Relaxed structures: Im-3m Na(110) on P-3m1 Mg3Sb2(10-11)

6 cells of Na(110) on 2 of Mg3Sb2(10-11), with [001] along [2-1-1-3]; the film is strained by +2.7% and −1.8% in the plane and −0.6% along its normal. The learned potential PET-MAD placed the film on the substrate, for up to three pairs of terminations. DFT then relaxed up to 6 Å on each side of the interface, with the rest of the substrate held and the rest of the film rigid, and the same atoms of each slab alone.

The interface (Mg42Na24Sb28), relaxed in r2SCAN+rVV10:
94
Lattice="2.2795 8.2143 0 -9.1181 0 0 0 0 48" pbc="T T F"
Mg -4.562 1.534 7.372
Mg -0.003 1.534 7.372
Sb -6.842 3.074 7.741
Sb -2.283 3.074 7.741
Mg -4.56 5.121 8.426
Mg -0.001 5.121 8.426
Sb -6.842 7.112 8.383
Sb -2.283 7.112 8.383
Mg -6.842 0.375 9.221
Mg -2.283 0.375 9.221
Mg -6.836 3.335 10.572
Mg -2.277 3.335 10.572
Sb -4.561 4.881 11.299
Sb -0.001 4.881 11.299
Mg -6.835 6.996 11.506
Mg -2.275 6.996 11.506
Sb -6.839 0.794 12.004
Sb -2.28 0.794 12.004
Mg -4.559 2.308 12.675
Mg 0 2.308 12.675
Mg -4.559 5.255 14.062
Mg 0 5.255 14.062
Sb -6.839 6.769 14.733
Sb -2.28 6.769 14.733
Mg -6.839 0.623 15.1
Mg -2.28 0.623 15.1
Sb -4.559 2.692 15.467
Sb 0 2.692 15.467
Mg -6.839 4.206 16.137
Mg -2.279 4.206 16.137
Mg -6.839 7.153 17.524
Mg -2.279 7.153 17.524
Sb -6.839 0.453 18.195
Sb -2.279 0.453 18.195
Mg -4.559 2.521 18.562
Mg 0 2.521 18.562
Sb -6.839 4.589 18.929
Sb -2.279 4.589 18.929
Mg -4.559 6.104 19.6
Mg 0 6.104 19.6
Mg -6.839 0.836 20.986
Mg -2.28 0.836 20.986
Sb -4.559 2.35 21.657
Sb 0 2.35 21.657
Mg -6.839 4.419 22.024
Mg -2.279 4.419 22.024
Sb -4.559 6.487 22.391
Sb 0 6.487 22.391
Mg -6.839 8.002 23.062
Mg -2.279 8.002 23.062
Mg -4.559 2.734 24.448
Mg 0 2.734 24.448
Sb -6.842 4.237 25.158
Sb -2.288 4.225 25.16
Mg 0.005 6.299 25.524
Mg -4.551 6.273 25.572
Sb -4.541 0.171 25.849
Sb 0.04 0.164 25.823
Mg -6.827 1.692 26.592
Mg -2.254 1.666 26.614
Mg -6.938 4.652 27.913
Mg -2.162 4.653 27.909
Sb -0.012 6.256 28.657
Mg -6.83 8.146 28.72
Sb -4.603 6.01 28.82
Mg -2.387 8.002 28.761
Mg -4.512 3.243 29.272
Sb -6.906 1.931 29.478
Sb -2.051 2.047 29.464
Mg 0.11 3.855 30.136
Na -2.631 4.985 31.512
Na -4.809 7.617 31.579
Na 0.489 6.792 31.733
Na -4.105 1.203 31.879
Na -6.302 4.039 31.965
Na -0.434 1.774 32.262
Na 0.053 4.452 34.558
Na -2.281 7.103 34.68
Na -6.809 1.646 34.843
Na -3.416 3.159 34.793
Na -5.668 5.905 34.831
Na -1.236 0.21 35.051
Na -4 0.997 37.746
Na -0.58 2.365 37.746
Na -6.279 3.735 37.746
Na -2.86 5.104 37.746
Na 0.559 6.473 37.746
Na -5.139 7.842 37.746
Na -1.15 0.316 40.683
Na -6.849 1.685 40.683
Na -3.429 3.054 40.683
Na -0.01 4.423 40.683
Na -5.709 5.792 40.683
Na -2.29 7.161 40.683

The strained slab of Im-3m Na(110) alone (Na24), relaxed in r2SCAN+rVV10:
24
Lattice="2.2795 8.2143 0 -9.1181 0 0 0 0 22.4" pbc="T T F"
Na -4.001 1 6.584
Na -0.583 2.363 6.583
Na -6.281 3.738 6.574
Na -2.862 5.1 6.581
Na 0.558 6.476 6.579
Na -5.139 7.839 6.581
Na -1.146 0.301 9.68
Na -6.853 1.686 9.679
Na -3.425 3.04 9.681
Na -0.016 4.422 9.68
Na -5.706 5.777 9.678
Na -2.296 7.158 9.681
Na -4.006 0.995 12.636
Na -0.587 2.364 12.636
Na -6.286 3.733 12.636
Na -2.867 5.102 12.636
Na 0.553 6.471 12.636
Na -5.146 7.84 12.636
Na -1.157 0.314 15.572
Na -6.856 1.683 15.572
Na -3.436 3.052 15.572
Na -0.017 4.421 15.572
Na -5.716 5.79 15.572
Na -2.296 7.159 15.572
